Relaxed crystal structures

PdSe (P42/m), relaxed in HSE06:
{"group": "P4_2/m", "cell": {"a": 6.768, "c": 6.939}, "sites": [["Pd", "2e", 0, 0, 0.25], ["Pd", "2c", 0, 0.5, 0], ["Pd", "4j", 0.4677, 0.2572, 0], ["Se", "8k", 0.1932, 0.3077, 0.2278]]}

PdPtSe2 (P42/m), relaxed in HSE06:
{"group": "P4_2/m", "cell": {"a": 6.754, "c": 6.922}, "sites": [["Pd", "2e", 0, 0, 0.25], ["Pd", "2c", 0, 0.5, 0], ["Pt", "4j", 0.4698, 0.2594, 0], ["Se", "8k", 0.1954, 0.308, 0.2274]]}

PdPt2Se3 (P42/mbc), relaxed in HSE06:
{"group": "P4_2/mbc", "cell": {"a": 11.627, "c": 7.041}, "sites": [["Pd", "8g", 0.3868, 0.8868, 0.25], ["Pt", "8h", 0.269, 0.1404, 0], ["Pt", "8h", 0.9564, 0.1309, 0], ["Se", "8g", 0.0962, 0.5962, 0.25], ["Se", "16i", 0.1112, 0.1752, 0.223]]}

Pd3Pt5Se8 (P-4), relaxed in HSE06:
{"group": "P-4", "cell": {"a": 6.744, "c": 6.925}, "sites": [["Pt", "1a", 0, 0, 0], ["Pd", "1b", 0, 0, 0.5], ["Pd", "2g", 0, 0.5, 0.7501], ["Pt", "4h", 0.4704, 0.2583, 0.7498], ["Se", "4h", 0.1947, 0.3066, 0.9775], ["Se", "4h", 0.1955, 0.3078, 0.5228]]}

PdPt2Se3 (Pccm), relaxed in HSE06:
{"group": "Pccm", "cell": {"a": 3.858, "b": 8.86, "c": 6.916}, "sites": [["Pd", "2f", 0.5, 0, 0.25], ["Pt", "4q", 0.1946, 0.3438, 0], ["Se", "4k", 0, 0.1764, 0.25], ["Se", "2h", 0.5, 0.5, 0.25]]}

Pd3Pt5Se8 (Pm), relaxed in HSE06:
{"group": "Pm", "cell": {"a": 6.737, "b": 6.932, "c": 6.742, "beta": 90.07}, "sites": [["Pt", "2c", 0, 0.251, 0], ["Pd", "1a", 0.4998, 0, -0.0001], ["Pd", "1b", -0.0008, 0.5, 0.5009], ["Pd", "1a", 0.2586, 0, 0.4708], ["Pt", "1a", 0.7438, 0, 0.5296], ["Pt", "1b", 0.4707, 0.5, 0.743], ["Pt", "1b", 0.5292, 0.5, 0.2565], ["Se", "2c", 0.3066, 0.2282, 0.1939], ["Se", "2c", 0.6932, 0.2272, 0.8052], ["Se", "2c", 0.1945, 0.2738, 0.6945], ["Se", "2c", 0.8053, 0.2724, 0.3066]]}

Pd3Pt5Se8 (P2/m), relaxed in HSE06:
{"group": "P2/m", "cell": {"a": 6.751, "b": 6.924, "c": 6.762, "beta": 89.86}, "sites": [["Pd", "2i", 0, 0.2504, 0], ["Pt", "1d", 0.5, 0, 0], ["Pd", "1f", 0, 0.5, 0.5], ["Pt", "2m", 0.2587, 0, 0.4692], ["Pt", "2n", 0.4693, 0.5, 0.741], ["Se", "4o", 0.3085, 0.2272, 0.1948], ["Se", "4o", 0.1949, 0.2727, 0.6914]]}

Pd3Pt5Se8 (Pmmm), relaxed in HSE06:
{"group": "Pmmm", "cell": {"a": 7.378, "b": 7.386, "c": 6.375}, "sites": [["Pt", "1a", 0, 0, 0], ["Pd", "1b", 0.5, 0, 0], ["Pd", "1e", 0, 0.5, 0], ["Pd", "1f", 0.5, 0.5, 0], ["Pt", "4z", 0.2499, 0.2493, 0.5], ["Se", "4u", 0, 0.2494, 0.2506], ["Se", "4v", 0.5, 0.2498, 0.2515]]}

Pd3Pt5Se8 (Pmmm), relaxed in HSE06:
{"group": "Pmmm", "cell": {"a": 3.689, "b": 3.688, "c": 25.493}, "sites": [["Pd", "1e", 0, 0.5, 0], ["Pd", "2s", 0.5, 0, 0.1255], ["Pt", "2r", 0, 0.5, 0.2505], ["Pt", "2s", 0.5, 0, 0.3752], ["Pt", "1g", 0, 0.5, 0.5], ["Se", "2q", 0, 0, 0.0626], ["Se", "2q", 0, 0, 0.1882], ["Se", "2q", 0, 0, 0.3128], ["Se", "2q", 0, 0, 0.4376]]}
